Relaxed structures: Fm-3m Pt(111) on P63/mcm Ti5Si3(0001)

7 cells of Pt(111) on 1 of Ti5Si3(0001), with [12-3] along [11-20]; the film is strained by +1.1% and +1.1% in the plane and −1.2% along its normal. The learned potential PET-MAD placed the film on the substrate, for up to three pairs of terminations. DFT then relaxed up to 6 Å on each side of the interface, with the rest of the substrate held and the rest of the film rigid, and the same atoms of each slab alone.

The strained slab of Fm-3m Pt(111) alone (Pt42), relaxed in r2SCAN+rVV10:
42
Lattice="7.44 0 0 -3.72 6.4432 0 0 0 25.6" pbc="T T F"
Pt 4.269 0.616 7.213
Pt -0.513 1.536 7.213
Pt 2.144 2.456 7.213
Pt 4.801 3.377 7.213
Pt 0.018 4.297 7.213
Pt 2.675 5.218 7.213
Pt -2.108 6.138 7.213
Pt 5.862 0.306 9.473
Pt 1.079 1.226 9.473
Pt 3.736 2.147 9.473
Pt -1.047 3.067 9.473
Pt 1.61 3.988 9.473
Pt 4.267 4.908 9.473
Pt -0.515 5.829 9.473
Pt 2.672 0.918 11.692
Pt 5.329 1.838 11.692
Pt 0.546 2.759 11.692
Pt 3.203 3.679 11.692
Pt -1.58 4.6 11.692
Pt 1.077 5.52 11.692
Pt -3.705 6.441 11.692
Pt 4.268 0.61 13.909
Pt -0.515 1.531 13.909
Pt 2.142 2.451 13.909
Pt 4.799 3.372 13.909
Pt 0.016 4.292 13.909
Pt 2.673 5.213 13.909
Pt -2.109 6.133 13.909
Pt 5.862 0.304 16.128
Pt 1.08 1.224 16.128
Pt 3.737 2.145 16.128
Pt -1.046 3.065 16.128
Pt 1.611 3.986 16.128
Pt 4.268 4.906 16.128
Pt -0.515 5.827 16.128
Pt 0.016 0 18.387
Pt 2.673 0.921 18.387
Pt 5.33 1.841 18.387
Pt 0.547 2.762 18.387
Pt 3.205 3.682 18.387
Pt -1.578 4.603 18.387
Pt 1.079 5.523 18.387

The interface (Pt42Si15Ti25), relaxed in r2SCAN+rVV10:
82
Lattice="7.44 0 0 -3.72 6.4432 0 0 0 38.4" pbc="T T F"
Si 2.897 0.001 7.112
Si -1.446 2.507 7.114
Si 2.274 3.939 7.115
Ti 5.627 0.003 7.213
Ti 0.911 1.574 7.209
Ti -2.811 4.874 7.212
Ti 3.72 2.148 8.178
Ti -0.001 4.296 8.178
Si 4.505 0 9.597
Ti -0.922 1.597 9.634
Si 1.468 2.542 9.595
Si -2.252 3.9 9.597
Ti 2.799 4.844 9.635
Ti -1.875 6.442 9.631
Ti 3.72 2.148 10.867
Ti 0 4.295 10.866
Si 2.918 0 12.147
Ti 5.58 0 12.147
Ti 0.93 1.611 12.147
Si -1.459 2.527 12.147
Si 2.261 3.916 12.147
Ti -2.79 4.832 12.147
Ti 3.72 2.148 13.418
Ti 0 4.295 13.418
Ti 1.843 0.002 14.677
Ti 6.516 1.596 14.677
Si 1.462 2.539 14.692
Si -2.253 3.907 14.689
Ti 2.799 4.845 14.675
Si 0.79 6.44 14.689
Ti 3.721 2.146 15.982
Ti -0.003 4.296 16.002
Ti 0.942 1.643 17.233
Si -1.481 2.565 17.184
Si 2.236 3.876 17.178
Ti -2.768 4.802 17.232
Si -0.758 6.443 17.183
Ti 1.823 6.437 17.233
Ti 3.718 2.147 18.623
Ti -0.002 4.295 18.724
Pt 1.707 0.024 19.25
Pt 2.885 4.947 19.244
Pt 6.566 1.466 19.25
Pt 1.433 2.64 19.859
Pt -2.154 3.88 19.86
Pt 0.718 6.365 19.859
Pt 3.716 2.144 21.087
Pt 3.717 6.426 21.378
Pt -0.688 2.834 22.021
Pt 1.623 4.422 22.029
Pt -0.914 5.623 22.022
Pt 5.162 0.624 22.475
Pt 1.676 1.653 22.47
Pt 4.332 4.143 22.48
Pt 0.003 4.292 24.433
Pt 3.243 0.616 24.482
Pt 5.284 2.488 24.486
Pt 2.642 3.315 24.486
Pt 0.383 1.531 24.636
Pt -2.58 5.347 24.634
Pt 2.208 5.997 24.631
Pt 1.599 0.301 26.799
Pt 6.381 1.222 26.799
Pt 3.724 2.142 26.799
Pt 1.067 3.062 26.799
Pt -1.59 3.983 26.799
Pt 3.193 4.903 26.799
Pt 0.536 5.824 26.799
Pt 4.788 0.915 29.018
Pt 2.131 1.835 29.018
Pt -0.526 2.756 29.018
Pt 4.256 3.676 29.018
Pt 1.599 4.597 29.018
Pt -1.058 5.517 29.018
Pt -3.715 6.438 29.018
Pt 3.196 0.606 31.277
Pt 0.539 1.526 31.277
Pt 5.322 2.447 31.277
Pt 2.665 3.367 31.277
Pt 0.007 4.288 31.277
Pt -2.65 5.208 31.277
Pt 2.133 6.129 31.277

The interface (Pt42Si15Ti25), relaxed in r2SCAN+rVV10:
82
Lattice="7.44 0 0 -3.72 6.4432 0 0 0 38.4" pbc="T T F"
Ti 3.717 2.154 6.892
Ti -0.004 4.294 6.891
Si 2.938 0.001 8.066
Si -1.47 2.546 8.071
Si 2.251 3.902 8.068
Ti 5.593 0.002 8.311
Ti 0.925 1.598 8.31
Ti -2.797 4.849 8.31
Ti 3.72 2.147 9.389
Ti -0.001 4.296 9.388
Ti -0.928 1.607 10.69
Si 1.461 2.529 10.73
Si -2.259 3.912 10.73
Ti 2.793 4.834 10.691
Ti -1.861 6.441 10.69
Si 0.801 6.442 10.731
Ti 3.72 2.148 11.967
Ti -0.001 4.295 11.967
Si 2.918 0 13.245
Ti 5.58 0 13.245
Ti 0.93 1.611 13.245
Si -1.459 2.527 13.245
Si 2.261 3.916 13.245
Ti -2.79 4.832 13.245
Ti 0.001 4.295 14.51
Ti 3.72 2.148 14.552
Si 4.507 0.016 15.776
Ti -0.916 1.618 15.843
Si 1.481 2.53 15.777
Si 5.171 3.894 15.776
Ti 2.776 4.838 15.842
Ti -1.861 6.427 15.842
Ti 0 4.294 17.032
Ti 3.72 2.147 17.274
Ti 5.601 -0.001 18.199
Ti 0.92 1.592 18.2
Ti 4.638 4.849 18.201
Si -1.442 2.561 18.354
Si 2.221 3.911 18.352
Si -0.778 6.409 18.354
Pt -0.001 4.292 19.564
Pt 4.23 0.609 20.326
Pt -0.582 1.482 20.328
Pt 2.136 2.467 20.324
Pt 4.792 3.353 20.325
Pt 2.723 5.192 20.328
Pt -2.141 6.198 20.328
Pt 5.834 0.29 22.621
Pt 1.062 1.244 22.62
Pt 3.724 2.143 22.631
Pt -1.038 3.085 22.573
Pt 1.571 3.991 22.575
Pt 4.274 4.898 22.619
Pt -0.518 5.798 22.575
Pt 0.526 2.766 24.845
Pt -1.582 4.607 24.843
Pt 1.066 5.513 24.845
Pt -3.716 6.442 24.84
Pt 2.658 0.918 24.854
Pt 5.32 1.841 24.855
Pt 3.19 3.684 24.855
Pt 4.253 0.613 27.066
Pt -0.53 1.533 27.066
Pt 2.127 2.454 27.066
Pt 4.784 3.374 27.066
Pt 0.001 4.295 27.066
Pt 2.658 5.215 27.066
Pt -2.124 6.136 27.066
Pt 5.847 0.307 29.285
Pt 1.065 1.227 29.285
Pt 3.722 2.147 29.285
Pt -1.061 3.068 29.285
Pt 1.596 3.988 29.285
Pt 4.253 4.909 29.285
Pt -0.53 5.829 29.285
Pt 0.001 0.003 31.544
Pt 2.658 0.923 31.544
Pt 5.315 1.844 31.544
Pt 0.532 2.764 31.544
Pt 3.19 3.685 31.544
Pt -1.593 4.605 31.544
Pt 1.064 5.526 31.544
